Relaxed structures from a DFT study of Al on Si's site next to interstitial Na in Si (Fd-3m)

They can include metastable forms, forms that only their symmetry keeps from distorting, and reference structures, such as a clean host or a free molecule. Many lattices were held, and may come from another functional. Learned potentials proposed many of the starting structures, and made any amorphous part.

A supercell with the defect (1 Al, 1 Na and 215 Si atoms), relaxed in r2SCAN:
217
Lattice="16.3327 0 0 0 0 16.3327 0 -16.3327 0" pbc="T T T"
Si 0.677 -15.653 0.688
Si 6.13 -15.651 0.691
Si 11.566 -15.652 0.688
Si 3.403 -12.926 0.689
Si 8.861 -12.925 0.694
Si 14.29 -12.929 0.681
Si 0.679 -10.207 0.681
Si 6.129 -10.197 0.692
Si 11.571 -10.206 0.68
Si 3.403 -7.482 0.688
Si 8.848 -7.485 0.682
Si 14.289 -7.488 0.68
Si 0.675 -4.778 0.694
Si 6.126 -4.764 0.681
Si 11.567 -4.765 0.682
Si 3.402 -2.047 0.691
Si 8.847 -2.043 0.681
Si 14.28 -2.046 0.691
Si 4.765 -14.289 2.046
Si 10.212 -14.291 2.043
Si 15.649 -14.289 2.044
Si 2.04 -11.564 2.044
Si 7.488 -11.566 2.044
Si 12.93 -11.567 2.039
Si 4.764 -8.842 2.047
Si 10.209 -8.846 2.041
Si 15.65 -8.846 2.04
Si 2.041 -6.127 2.044
Si 7.487 -6.125 2.041
Si 12.93 -6.125 2.041
Si 4.767 -3.407 2.045
Si 10.209 -3.403 2.041
Si 15.65 -3.404 2.044
Si 2.041 -0.681 2.046
Si 7.491 -0.682 2.045
Si 12.926 -0.68 2.047
Si 3.402 -15.652 3.405
Si 8.854 -15.652 3.399
Si 14.288 -15.653 3.403
Si 0.678 -12.928 3.403
Si 6.126 -12.927 3.404
Si 11.561 -12.926 3.395
Si 3.403 -10.205 3.404
Si 8.846 -10.206 3.404
Si 14.289 -10.206 3.4
Si 0.677 -7.478 3.395
Si 6.127 -7.487 3.403
Si 11.569 -7.486 3.402
Si 3.403 -4.772 3.399
Si 8.848 -4.765 3.401
Si 14.289 -4.764 3.404
Si 0.677 -2.043 3.404
Si 6.126 -2.043 3.402
Si 11.569 -2.044 3.403
Si 12.912 -14.29 4.744
Si 2.04 -8.828 4.745
Si 2.04 -14.289 4.763
Si 7.498 -14.29 4.752
Si 4.761 -11.569 4.765
Si 10.207 -11.567 4.762
Si 15.649 -11.565 4.759
Si 7.485 -8.848 4.764
Si 12.93 -8.846 4.762
Si 4.764 -6.13 4.759
Si 10.209 -6.125 4.763
Si 15.65 -6.123 4.762
Si 2.041 -3.414 4.751
Si 7.488 -3.404 4.76
Si 12.932 -3.401 4.764
Si 4.766 -0.682 4.76
Si 10.214 -0.68 4.759
Si 15.653 -0.678 4.765
Si 11.569 -15.652 6.121
Si 0.679 -15.65 6.126
Si 6.139 -15.647 6.104
Si 3.399 -12.93 6.126
Si 8.847 -12.929 6.124
Si 14.26 -12.93 6.094
Si 0.68 -10.178 6.095
Si 6.123 -10.21 6.126
Si 11.566 -10.206 6.122
Si 3.402 -7.487 6.121
Si 8.846 -7.488 6.122
Si 14.289 -7.483 6.122
Si 0.679 -4.764 6.124
Si 6.128 -4.775 6.113
Si 11.57 -4.764 6.122
Si 3.398 -2.057 6.104
Si 8.857 -2.045 6.114
Si 14.292 -2.04 6.126
Si 15.611 -14.281 7.445
Si 2.032 -11.529 7.446
Si 4.781 -14.3 7.464
Si 10.211 -14.289 7.481
Si 7.484 -11.571 7.487
Si 12.926 -11.565 7.481
Si 4.761 -8.849 7.485
Si 10.207 -8.846 7.483
Si 15.649 -8.842 7.481
Si 2.04 -6.128 7.481
Si 7.487 -6.128 7.482
Si 12.93 -6.123 7.483
Si 4.759 -3.422 7.464
Si 10.212 -3.403 7.482
Si 15.654 -3.401 7.487
Si 2.051 -0.699 7.462
Si 7.505 -0.674 7.464
Si 12.931 -0.677 7.485
Si 0.556 -12.808 8.725
Si 3.43 -15.682 8.783
Si 8.854 -15.653 8.843
Si 14.291 -15.65 8.846
Si 6.117 -12.93 8.847
Si 11.569 -12.928 8.845
Si 3.399 -10.209 8.846
Si 8.847 -10.207 8.845
Si 14.26 -10.178 8.846
Si 0.678 -7.487 8.845
Si 6.126 -7.488 8.844
Si 11.561 -7.478 8.843
Si 3.403 -4.772 8.843
Si 8.861 -4.778 8.841
Si 14.29 -4.764 8.845
Si 6.196 -2.113 8.791
Si 0.68 -2.035 8.846
Si 11.57 -2.043 8.844
Al 1.922 -14.169 10.088
Si 4.854 -0.77 10.115
Si 7.499 -14.28 10.198
Si 12.93 -14.289 10.206
Si 10.212 -11.564 10.205
Si 4.782 -11.546 10.216
Si 15.611 -11.527 10.198
Si 2.04 -8.847 10.206
Si 7.498 -8.835 10.206
Si 12.912 -8.828 10.206
Si 4.765 -6.13 10.206
Si 10.211 -6.127 10.207
Si 15.648 -6.128 10.205
Si 2.032 -3.416 10.197
Si 7.514 -3.431 10.212
Si 12.919 -3.414 10.206
Si 10.213 -0.681 10.206
Si 15.629 -0.698 10.216
Na 3.381 -15.63 11.548
Si 0.616 -15.682 11.598
Si 6.172 -15.653 11.571
Si 11.571 -15.651 11.568
Si 3.432 -12.865 11.599
Si 8.855 -12.926 11.569
Si 14.292 -12.929 11.566
Si 0.679 -10.209 11.566
Si 6.14 -10.187 11.564
Si 11.57 -10.205 11.569
Si 3.402 -7.488 11.568
Si 8.854 -7.482 11.569
Si 14.288 -7.487 11.569
Si 0.676 -4.772 11.569
Si 6.129 -4.775 11.568
Si 11.565 -4.771 11.569
Si 3.403 -2.089 11.571
Si 14.27 -2.056 11.565
Si 8.857 -2.047 11.568
Si 10.213 -14.289 12.93
Si 15.63 -14.299 12.948
Si 12.932 -11.569 12.926
Si 2.051 -11.545 12.948
Si 7.506 -11.547 12.924
Si 4.766 -8.843 12.931
Si 10.214 -8.842 12.929
Si 15.653 -8.848 12.927
Si 2.04 -6.13 12.93
Si 7.491 -6.128 12.932
Si 12.926 -6.13 12.929
Si 4.772 -3.419 12.939
Si 10.212 -3.407 12.932
Si 15.631 -3.422 12.924
Si 7.503 -0.689 12.939
Si 12.927 -0.682 12.931
Si 4.855 -14.197 13.02
Si 1.948 -0.772 13.022
Si 3.404 -15.654 14.338
Si 8.858 -15.651 14.296
Si 14.271 -15.648 14.305
Si 0.68 -12.929 14.284
Si 11.571 -12.927 14.292
Si 3.399 -10.187 14.306
Si 8.858 -10.197 14.295
Si 14.293 -10.209 14.29
Si 0.677 -7.488 14.292
Si 6.126 -7.486 14.292
Si 11.57 -7.487 14.293
Si 3.401 -4.775 14.296
Si 8.847 -4.764 14.292
Si 14.28 -4.775 14.295
Si 6.126 -2.043 14.293
Si 11.568 -2.043 14.292
Si 6.197 -12.874 14.363
Si 0.624 -2.114 14.363
Si 15.655 -11.57 15.65
Si 2.033 -14.281 15.664
Si 7.515 -14.296 15.68
Si 12.919 -14.29 15.664
Si 10.212 -11.566 15.652
Si 4.759 -11.547 15.672
Si 2.041 -8.835 15.664
Si 7.488 -8.844 15.653
Si 12.932 -8.848 15.65
Si 4.767 -6.129 15.656
Si 10.209 -6.125 15.652
Si 15.65 -6.128 15.653
Si 2.047 -3.431 15.681
Si 7.488 -3.404 15.653
Si 12.927 -3.404 15.653
Si 4.773 -0.689 15.669
Si 10.213 -0.682 15.657
Si 15.631 -0.675 15.671

A supercell with the defect (1 Na and 216 Si atoms, charge +1), relaxed in r2SCAN:
217
Lattice="16.3327 0 0 0 0 16.3327 0 -16.3327 0" pbc="T T T"
Si 6.125 -15.653 0.624
Si 3.339 -12.867 0.617
Si 8.911 -2.106 0.617
Si 0.67 -15.651 0.676
Si 11.581 -15.654 0.676
Si 8.85 -12.927 0.677
Si 14.29 -12.928 0.678
Si 0.668 -10.196 0.676
Si 6.124 -10.197 0.676
Si 11.57 -10.207 0.679
Si 3.4 -7.485 0.678
Si 8.849 -7.487 0.678
Si 14.291 -7.486 0.678
Si 0.679 -4.765 0.68
Si 6.126 -4.775 0.676
Si 11.581 -4.776 0.676
Si 3.4 -2.045 0.678
Si 14.292 -2.044 0.679
Si 10.228 -14.279 2.029
Si 15.648 -14.29 2.04
Si 4.681 -14.205 1.956
Si 12.935 -11.564 2.039
Si 2.02 -11.547 2.047
Si 7.498 -11.55 2.029
Si 4.763 -8.842 2.04
Si 10.213 -8.842 2.039
Si 15.647 -8.841 2.041
Si 2.037 -6.129 2.039
Si 7.488 -6.129 2.04
Si 12.936 -6.13 2.041
Si 4.753 -3.422 2.03
Si 10.231 -3.425 2.047
Si 15.649 -3.408 2.039
Si 7.572 -0.764 1.956
Si 2.023 -0.692 2.03
Si 12.936 -0.682 2.04
Si 3.348 -15.652 3.402
Na 6.126 -15.653 3.402
Si 8.904 -15.651 3.403
Si 14.291 -15.652 3.403
Si 0.67 -12.926 3.401
Si 6.125 -12.873 3.402
Si 11.58 -12.925 3.404
Si 3.398 -10.197 3.401
Si 8.852 -10.197 3.403
Si 14.291 -10.205 3.403
Si 0.677 -7.486 3.403
Si 6.125 -7.486 3.403
Si 11.573 -7.486 3.403
Si 3.397 -4.775 3.404
Si 8.852 -4.775 3.402
Si 14.291 -4.768 3.403
Si 6.124 -2.096 3.403
Si 0.67 -2.047 3.404
Si 11.58 -2.047 3.402
Si 2.023 -14.28 4.774
Si 12.936 -14.29 4.765
Si 7.571 -14.205 4.847
Si 15.649 -11.564 4.765
Si 4.753 -11.549 4.775
Si 10.23 -11.547 4.756
Si 2.037 -8.843 4.765
Si 7.488 -8.842 4.765
Si 12.936 -8.842 4.763
Si 4.763 -6.13 4.765
Si 10.213 -6.128 4.765
Si 15.647 -6.13 4.764
Si 2.019 -3.425 4.758
Si 7.497 -3.421 4.774
Si 12.935 -3.408 4.765
Si 10.228 -0.692 4.775
Si 15.648 -0.682 4.765
Si 4.678 -0.764 4.85
Si 0.67 -15.654 6.13
Si 11.58 -15.651 6.13
Si 3.399 -12.927 6.128
Si 14.292 -12.928 6.127
Si 0.679 -10.207 6.126
Si 6.126 -10.197 6.13
Si 11.581 -10.197 6.13
Si 3.4 -7.487 6.127
Si 8.849 -7.485 6.127
Si 14.291 -7.487 6.128
Si 0.668 -4.776 6.13
Si 6.123 -4.774 6.129
Si 11.57 -4.765 6.126
Si 8.849 -2.044 6.127
Si 14.29 -2.044 6.127
Si 6.124 -15.651 6.181
Si 8.911 -12.866 6.188
Si 3.338 -2.106 6.189
Si 4.752 -14.279 7.505
Si 10.23 -14.297 7.508
Si 15.649 -14.289 7.491
Si 2.039 -11.566 7.488
Si 12.934 -11.567 7.488
Si 7.481 -11.547 7.507
Si 4.762 -8.842 7.491
Si 10.211 -8.843 7.487
Si 15.652 -8.847 7.487
Si 2.04 -6.128 7.488
Si 7.488 -6.128 7.49
Si 12.931 -6.125 7.487
Si 4.77 -3.425 7.508
Si 10.211 -3.405 7.488
Si 15.649 -3.405 7.488
Si 2.02 -0.675 7.508
Si 7.497 -0.691 7.504
Si 12.934 -0.682 7.49
Si 0.679 -12.929 8.848
Si 3.402 -10.207 8.848
Si 14.292 -10.207 8.849
Si 0.679 -7.488 8.849
Si 11.571 -7.485 8.849
Si 8.848 -4.765 8.848
Si 14.289 -4.766 8.849
Si 11.57 -2.043 8.848
Si 3.397 -15.654 8.858
Si 8.851 -15.651 8.858
Si 14.291 -15.653 8.851
Si 6.126 -12.925 8.858
Si 11.581 -12.925 8.859
Si 8.852 -10.196 8.859
Si 6.125 -7.486 8.85
Si 3.397 -4.776 8.859
Si 0.668 -2.047 8.859
Si 6.123 -2.046 8.858
Si 2.036 -14.289 10.212
Si 7.488 -14.289 10.212
Si 12.936 -14.291 10.213
Si 4.762 -11.564 10.211
Si 10.211 -11.566 10.211
Si 15.652 -11.567 10.208
Si 2.041 -8.846 10.208
Si 7.486 -8.841 10.213
Si 12.931 -8.846 10.208
Si 4.764 -6.13 10.213
Si 10.21 -6.125 10.207
Si 15.652 -6.125 10.208
Si 2.04 -3.405 10.211
Si 7.488 -3.407 10.211
Si 12.93 -3.404 10.208
Si 4.762 -0.682 10.213
Si 10.213 -0.682 10.211
Si 15.647 -0.681 10.213
Si 0.676 -15.653 11.569
Si 6.124 -15.653 11.569
Si 11.572 -15.652 11.569
Si 3.4 -12.928 11.568
Si 8.849 -12.928 11.57
Si 14.291 -12.928 11.569
Si 0.679 -10.207 11.568
Si 6.125 -10.205 11.569
Si 11.571 -10.206 11.57
Si 3.4 -7.487 11.57
Si 8.849 -7.486 11.569
Si 14.291 -7.486 11.569
Si 0.678 -4.766 11.571
Si 6.125 -4.768 11.569
Si 11.571 -4.766 11.568
Si 3.4 -2.044 11.57
Si 8.849 -2.044 11.568
Si 14.291 -2.045 11.569
Si 4.762 -14.29 12.925
Si 10.213 -14.289 12.926
Si 15.647 -14.291 12.924
Si 2.04 -11.567 12.926
Si 7.489 -11.564 12.926
Si 12.931 -11.567 12.929
Si 4.764 -8.842 12.925
Si 10.21 -8.846 12.929
Si 15.652 -8.846 12.929
Si 2.041 -6.125 12.929
Si 7.487 -6.13 12.924
Si 12.931 -6.125 12.929
Si 4.762 -3.408 12.926
Si 10.21 -3.404 12.926
Si 15.652 -3.404 12.929
Si 2.037 -0.682 12.925
Si 7.488 -0.682 12.925
Si 12.936 -0.68 12.925
Si 3.397 -15.651 14.28
Si 8.851 -15.653 14.28
Si 14.291 -15.652 14.288
Si 0.668 -12.926 14.279
Si 6.124 -12.926 14.28
Si 11.571 -12.929 14.29
Si 3.398 -10.197 14.28
Si 8.848 -10.207 14.29
Si 14.29 -10.206 14.289
Si 0.679 -7.485 14.29
Si 6.125 -7.486 14.287
Si 11.571 -7.487 14.289
Si 3.402 -4.765 14.29
Si 8.852 -4.776 14.279
Si 14.292 -4.766 14.29
Si 0.679 -2.043 14.29
Si 6.126 -2.047 14.28
Si 11.581 -2.046 14.279
Si 2.02 -14.297 15.63
Si 7.498 -14.28 15.634
Si 12.935 -14.289 15.647
Si 10.212 -11.566 15.648
Si 15.649 -11.566 15.649
Si 4.771 -11.547 15.63
Si 2.04 -8.843 15.65
Si 7.489 -8.843 15.647
Si 4.763 -6.129 15.647
Si 10.211 -6.128 15.649
Si 2.04 -3.405 15.649
Si 7.48 -3.425 15.63
Si 12.934 -3.404 15.65
Si 4.752 -0.692 15.632
Si 10.23 -0.674 15.63
Si 15.649 -0.682 15.647
Si 12.931 -8.846 15.65
Si 15.653 -6.125 15.65
